Relaxed structures from a DFT study of Si(OEt)4 adsorbed on fluorinated monoclinic HfO2(-111), with 18.3 F per nm²

They can include metastable forms and reference structures, such as a clean host or a free molecule. Learned potentials proposed many of the starting structures, and made any amorphous part.

A slab (C8F48H20Hf36O52Si), relaxed in r2SCAN+rVV10 with the first 48 atoms held:
165
Lattice="11.8704 0 0 -4.9449 11.0328 0 0 0 35" pbc="T T F"
F 9.338 1.95 5.002
F 3.736 5.632 5
F -1.868 9.308 5
F 0.893 5.012 5.549
F 6.496 1.331 5.55
F 7.156 8.689 5.55
F 2.478 2.905 5.79
F 8.741 6.584 5.793
F 3.136 10.257 5.793
F -0.059 2.375 5.91
F 6.208 6.051 5.912
F 0.603 9.726 5.913
F 7.902 3.656 6.112
F 2.297 7.333 6.113
F -3.308 11.009 6.113
F 10.588 0.273 6.436
F 4.982 3.952 6.436
F -0.624 7.63 6.437
O 4.238 0.622 6.831
Hf 9.644 2.478 6.787
O -1.368 4.301 6.831
Hf 4.039 6.155 6.787
O 4.898 7.978 6.832
Hf -1.566 9.832 6.787
Hf 6.326 0.195 7.047
Hf 0.721 3.875 7.045
Hf 6.986 7.552 7.046
Hf 3.796 2.488 7.232
Hf -1.809 6.166 7.234
Hf 4.457 9.844 7.234
F 8.348 0.873 7.5
F 2.743 4.551 7.499
F -2.862 8.229 7.502
Hf 0.484 0.349 7.714
Hf 6.749 4.027 7.713
Hf 1.143 7.705 7.713
F 1.806 2.053 7.871
O 5.873 2.157 7.941
F 8.072 5.729 7.873
O 0.267 5.835 7.941
F 2.467 9.407 7.875
O 6.533 9.512 7.942
O -0.677 2.062 8.205
O 5.588 5.74 8.205
O -0.017 9.419 8.206
O 8.494 3.226 8.455
O 2.889 6.904 8.455
O -2.716 10.583 8.455
O 3.809 2.936 9.178
O -1.785 6.558 9.171
O 4.471 10.274 9.168
O 6.587 0.211 9.467
O 1.005 3.873 9.534
O 7.274 7.562 9.464
O 0.219 0.243 9.811
O 6.477 3.939 9.82
O 0.874 7.601 9.822
Hf 5.471 1.992 10.111
Hf -0.072 5.635 10.111
Hf 6.162 9.332 10.088
O 4.872 7.785 10.214
O 4.198 0.416 10.26
Hf -0.294 2.289 10.323
Hf 5.975 6 10.289
Hf 0.362 9.677 10.297
O -1.385 4.087 10.363
O 9.581 1.692 10.496
Hf 8.528 3.488 10.51
O 4.044 5.369 10.546
Hf 2.936 7.152 10.519
O -1.582 9.035 10.544
Hf -2.678 10.828 10.498
Hf 8.337 0.124 10.677
Hf -2.852 7.461 10.683
Hf 2.773 3.792 10.776
O 1.831 1.834 10.978
O 8.024 5.54 10.994
O 2.389 9.238 10.974
O 7.205 1.905 11.323
O 1.682 5.589 11.368
O -3.991 9.245 11.35
O -1.159 6.537 11.615
O 5.128 10.255 11.637
O 4.434 2.826 11.698
O -0.328 2.117 12.308
O 6.004 6.332 12.346
O 0.42 10.031 12.368
O 3.415 7.588 12.548
O -2.39 10.947 12.629
O 8.618 3.669 12.667
O -3.206 7.276 12.808
O 2.279 3.546 12.941
O 3.062 11.025 12.868
F 0.84 7.425 12.993
Hf 1.382 1.694 13.06
Hf 7.69 5.455 13.108
Hf 2.136 9.126 13.075
F 6.279 3.787 13.268
F -0.097 4.921 13.266
F -4.754 10.903 13.406
Hf 7.764 2.048 13.5
Hf -1.185 6.774 13.579
F 6.118 8.702 13.571
Hf -3.48 9.191 13.575
Hf 5.042 10.643 13.597
F 5.647 1.353 13.698
Hf 4.322 3.286 13.733
O 3.894 5.223 13.785
Hf 1.8 5.501 13.819
O -1.448 8.732 13.908
Hf 4.795 7.004 14.023
Hf -0.721 10.649 14.094
O 9.562 1.429 14.265
F 3.242 1.626 14.308
F 9.285 5.623 14.489
F 3.814 9.263 14.457
F 6.542 5.906 14.713
F 1.091 9.611 14.729
F 2.627 7.101 14.815
F 0.582 1.918 14.959
F -2.736 10.535 14.993
F 0.148 6.463 15.082
F 7.962 8.283 15.211
F 7.41 2.642 15.266
F 1.802 4.411 15.385
F 5.838 10.738 15.526
F 4.805 3.314 15.578
F 10.218 3.584 15.615
F 4.536 0.064 15.922
F 4.981 7.467 15.866
Hf 10.653 1.795 16.096
H -0.262 4.925 16.829
H -4.107 10.022 16.801
H 2.895 1.348 17.111
F 9.229 1.401 17.292
H 3.034 3.096 17.362
O 0.107 0.731 17.619
O -0.148 3.053 17.638
H 5.225 1.992 17.68
C -0.243 4.507 17.829
H 5.472 9.57 17.76
C -4.401 10.366 17.786
C 3.109 2.123 17.851
H 1.861 4.859 18.125
H -1.202 4.694 18.313
H 6.702 8.478 18.372
C 6.373 9.519 18.371
H -3.514 10.395 18.423
C 4.469 1.922 18.461
C 0.913 5.041 18.631
Si 0.542 1.942 18.669
H 0.787 6.121 18.725
H 4.54 0.938 18.927
O 2.11 2.061 18.91
H 4.665 2.686 19.214
H 9.377 3.166 19.314
H 6.138 9.809 19.396
H 0.953 4.619 19.638
H 9.966 0.81 19.687
O -0.155 1.858 20.107
C 9.471 2.798 20.336
C 10.333 1.56 20.392
H 8.466 2.558 20.686
H 9.88 3.585 20.971
H 10.332 1.126 21.392

A slab (C8F48H20Hf36O52Si), relaxed in r2SCAN+rVV10 with the first 48 atoms held:
165
Lattice="11.8704 0 0 -4.9449 11.0328 0 0 0 35" pbc="T T F"
F 9.338 1.95 5.002
F 3.736 5.632 5
F -1.868 9.308 5
F 0.893 5.012 5.549
F 6.496 1.331 5.55
F 7.156 8.689 5.55
F 2.478 2.905 5.79
F 8.741 6.584 5.793
F 3.136 10.257 5.793
F -0.059 2.375 5.91
F 6.208 6.051 5.912
F 0.603 9.726 5.913
F 7.902 3.656 6.112
F 2.297 7.333 6.113
F -3.308 11.009 6.113
F 10.588 0.273 6.436
F 4.982 3.952 6.436
F -0.624 7.63 6.437
O 4.238 0.622 6.831
Hf 9.644 2.478 6.787
O -1.368 4.301 6.831
Hf 4.039 6.155 6.787
O 4.898 7.978 6.832
Hf -1.566 9.832 6.787
Hf 6.326 0.195 7.047
Hf 0.721 3.875 7.045
Hf 6.986 7.552 7.046
Hf 3.796 2.488 7.232
Hf -1.809 6.166 7.234
Hf 4.457 9.844 7.234
F 8.348 0.873 7.5
F 2.743 4.551 7.499
F -2.862 8.229 7.502
Hf 0.484 0.349 7.714
Hf 6.749 4.027 7.713
Hf 1.143 7.705 7.713
F 1.806 2.053 7.871
O 5.873 2.157 7.941
F 8.072 5.729 7.873
O 0.267 5.835 7.941
F 2.467 9.407 7.875
O 6.533 9.512 7.942
O -0.677 2.062 8.205
O 5.588 5.74 8.205
O -0.017 9.419 8.206
O 8.494 3.226 8.455
O 2.889 6.904 8.455
O -2.716 10.583 8.455
O 3.825 2.933 9.173
O -1.778 6.624 9.163
O 4.463 10.298 9.194
O 6.615 0.154 9.491
O 1.02 3.891 9.489
O 7.258 7.583 9.48
O 0.213 0.261 9.814
O 6.476 3.939 9.781
O 0.89 7.622 9.817
Hf 5.535 1.951 10.081
Hf -0.127 5.655 10.106
Hf 6.137 9.345 10.115
O 4.214 0.405 10.202
O -1.403 4.096 10.22
O 4.843 7.782 10.196
Hf -0.285 2.332 10.29
Hf 5.989 5.989 10.286
Hf 0.385 9.672 10.292
Hf 8.515 3.459 10.536
Hf 2.934 7.161 10.481
Hf -2.675 10.833 10.476
O 9.675 1.691 10.599
O 4.048 5.354 10.606
O -1.556 9.05 10.563
Hf 2.769 3.782 10.706
Hf -2.853 7.498 10.707
Hf 8.36 0.15 10.802
O 8.044 5.556 10.935
O 1.776 1.853 10.976
O 2.426 9.193 11.091
O 7.26 1.902 11.211
O 1.638 5.587 11.337
O -3.953 9.29 11.337
O -1.195 6.508 11.644
O 4.411 2.681 11.692
O 5.064 10.184 11.704
O -0.113 2.797 12.33
F 6.207 4.198 12.337
O 6.116 6.582 12.27
O 0.436 10.057 12.37
O 2.676 0.038 12.551
O 8.944 3.853 12.645
O 3.287 7.292 12.594
F 0.195 0.17 12.885
O 2.496 3.672 12.877
O -3.198 7.364 12.863
Hf 7.769 5.481 13.011
F 0.724 7.5 12.953
O 3.013 10.97 13.045
Hf 1.56 1.833 13.058
Hf 2.153 9.077 13.164
F 6.289 8.722 13.424
Hf 4.708 3.368 13.55
F -0.029 5.147 13.476
Hf 2.082 5.668 13.529
Hf -1.232 7.016 13.645
F 5.744 1.325 13.711
O 9.785 1.571 13.671
Hf -3.602 9.388 13.666
Hf 5.17 10.692 13.682
O 4.148 5.239 13.921
Hf 4.973 7.078 13.906
O -1.531 8.972 13.916
Hf -0.717 10.767 13.901
Hf -1.326 3.409 13.98
F 3.426 1.781 14.174
F 4.031 9.011 14.228
F 6.669 3.392 14.407
F -2.447 5.514 14.413
Hf 7.779 1.552 14.515
F 6.707 6.011 14.639
F 0.431 2.195 14.667
F 2.313 7.362 14.748
F 1.084 9.848 14.739
F -2.868 10.919 14.822
F 6.588 10.374 15.058
F 1.847 4.785 15.21
F -3.674 8.291 15.241
F 8.864 3.043 15.333
F 8.914 0.097 15.425
F -0.346 6.997 15.352
F -0.796 4.054 15.707
F 4.987 7.307 15.811
O 4.554 3.037 15.907
H 5.645 4.792 15.996
O 4.308 0.299 16.064
F 6.859 1.305 16.16
H -0.174 9.332 16.388
C 5.18 4.13 16.712
Si 3.944 1.765 16.82
H 1.128 3.431 16.841
O 2.36 1.782 16.943
H 3.353 5.253 16.897
H -0.2 1.296 16.964
H -2.582 9.6 16.98
C -0.5 10.169 17
H 5.958 3.665 17.314
C 1.366 2.638 17.546
C 4.155 4.87 17.526
C -1.794 9.831 17.694
H 0.31 10.432 17.678
C 0.151 1.804 17.862
H 4.649 5.723 17.995
O 4.745 1.792 18.215
H -0.648 2.45 18.227
H 3.727 4.246 18.312
H -1.613 8.938 18.297
H -2.146 10.625 18.351
H 1.781 3.089 18.454
H 0.371 1.048 18.619
C 4.295 1.553 19.549
H 3.215 1.722 19.616
H 4.483 0.502 19.789
H 4.855 3.503 20.279
H 6.123 2.277 20.408
C 5.051 2.453 20.496
H 4.749 2.25 21.525

A slab (F48Hf36O48), relaxed in r2SCAN+rVV10 with the first 48 atoms held:
132
Lattice="11.8704 0 0 -4.9449 11.0328 0 0 0 28" pbc="T T F"
F 9.338 1.95 5.002
F 3.736 5.632 5
F -1.868 9.308 5
F 6.496 1.331 5.55
F 0.893 5.012 5.549
F 7.156 8.689 5.55
F 2.478 2.905 5.79
F 8.741 6.584 5.793
F 3.136 10.257 5.793
F -0.059 2.375 5.91
F 6.208 6.051 5.912
F 0.603 9.726 5.913
F 7.902 3.656 6.112
F 2.297 7.333 6.113
F -3.308 11.009 6.113
F 10.588 0.273 6.436
F 4.982 3.952 6.436
F -0.624 7.63 6.437
O 4.238 0.622 6.831
Hf 9.644 2.478 6.787
O -1.368 4.301 6.831
Hf 4.039 6.155 6.787
O 4.898 7.978 6.832
Hf -1.566 9.832 6.787
Hf 6.326 0.195 7.047
Hf 0.721 3.875 7.045
Hf 6.986 7.552 7.046
Hf 3.796 2.488 7.232
Hf -1.809 6.166 7.234
Hf 4.457 9.844 7.234
F 8.348 0.873 7.5
F 2.743 4.551 7.499
F -2.862 8.229 7.502
Hf 0.484 0.349 7.714
Hf 6.749 4.027 7.713
Hf 1.143 7.705 7.713
F 1.806 2.053 7.871
O 5.873 2.157 7.941
F 8.072 5.729 7.873
O 0.267 5.835 7.941
F 2.467 9.407 7.875
O 6.533 9.512 7.942
O -0.677 2.062 8.205
O 5.588 5.74 8.205
O -0.017 9.419 8.206
O 8.494 3.226 8.455
O 2.889 6.904 8.455
O -2.716 10.583 8.455
O 3.806 2.938 9.179
O -1.784 6.557 9.171
O 4.474 10.277 9.168
O 6.586 0.212 9.463
O 1.003 3.867 9.542
O 7.28 7.563 9.459
O 0.22 0.243 9.813
O 6.476 3.94 9.818
O 0.875 7.605 9.822
Hf 5.458 1.992 10.108
Hf -0.067 5.637 10.112
Hf 6.169 9.327 10.084
O 4.877 7.787 10.198
O 4.196 0.413 10.257
Hf -0.298 2.287 10.333
Hf 5.978 6.002 10.284
Hf 0.364 9.676 10.304
O -1.385 4.084 10.364
O 9.579 1.691 10.511
Hf 8.529 3.493 10.5
O 4.049 5.372 10.548
Hf 2.939 7.158 10.522
O -1.578 9.03 10.544
Hf -2.676 10.815 10.497
Hf 8.331 0.117 10.671
Hf -2.849 7.457 10.687
Hf 2.775 3.804 10.78
O 1.835 1.827 10.979
O 8.027 5.54 10.987
O 2.387 9.243 10.975
O 7.193 1.901 11.31
O 1.689 5.597 11.355
O -3.991 9.238 11.351
O -1.161 6.532 11.616
O 5.133 10.253 11.64
O 4.432 2.827 11.706
O -0.31 2.124 12.33
O 6.009 6.337 12.338
O 0.429 10.04 12.376
O 3.453 7.629 12.532
O 8.598 3.659 12.646
O -2.378 10.942 12.621
O -3.204 7.266 12.812
O 8.011 0.001 12.869
O 2.268 3.545 12.934
Hf 1.423 1.677 13.031
F 0.839 7.426 12.969
Hf 7.689 5.456 13.103
Hf 2.132 9.113 13.091
F -0.096 4.906 13.243
F 6.271 3.78 13.266
Hf 7.693 2.053 13.449
F -4.745 10.912 13.403
Hf -1.181 6.764 13.582
F 6.106 8.724 13.58
Hf -3.48 9.181 13.598
Hf 5.044 10.633 13.584
F 5.657 1.363 13.71
Hf 4.306 3.297 13.751
O 3.876 5.231 13.784
Hf 1.778 5.481 13.867
O -1.446 8.718 13.911
Hf 4.795 6.998 14.016
Hf -0.723 10.634 14.122
O 9.549 1.492 14.181
F 3.235 1.629 14.306
F 9.303 5.562 14.459
F 3.808 9.304 14.476
F 6.537 5.893 14.702
F 1.082 9.593 14.741
F 2.611 7.139 14.766
F 0.631 1.914 15.017
F -2.727 10.522 14.991
F 0.174 6.436 15.061
F 7.956 8.244 15.195
F 7.588 2.709 15.254
F 1.837 4.358 15.39
F 4.893 3.302 15.549
F 5.867 10.866 15.509
Hf 10.638 1.964 15.805
F -1.209 3.843 15.794
F 4.966 7.472 15.841
F 4.562 0.111 15.91
F 10.081 1.598 17.553

The free adsorbate (C8H20O4Si), relaxed in r2SCAN+rVV10:
33
C8H20O4Si
Si -0.127 -0.142 -0.12
C -3.033 0.777 1.666
C -2.297 -0.522 1.418
O -0.889 -0.312 1.307
H -2.945 1.445 0.809
H -2.631 1.281 2.545
H -4.094 0.58 1.837
H -2.679 -1.012 0.515
H -2.446 -1.21 2.255
C 0.762 3.221 -0.695
C -0.518 2.503 -0.324
O -0.574 1.205 -0.915
H 0.749 4.241 -0.306
H 1.629 2.708 -0.276
H 0.872 3.266 -1.779
H -0.613 2.43 0.766
H -1.386 3.056 -0.694
C 3.774 0.317 0.001
C 2.479 -0.069 -0.675
O 1.445 -0.139 0.307
H 3.683 1.295 0.473
H 4.03 -0.411 0.772
H 4.586 0.356 -0.727
H 2.215 0.662 -1.449
H 2.578 -1.044 -1.166
C -1.095 -3.523 -0.359
C -0.027 -2.669 -1.006
O -0.471 -1.324 -1.182
H -2.018 -3.481 -0.939
H -0.766 -4.563 -0.307
H -1.305 -3.181 0.655
H 0.89 -2.689 -0.404
H 0.22 -3.051 -2
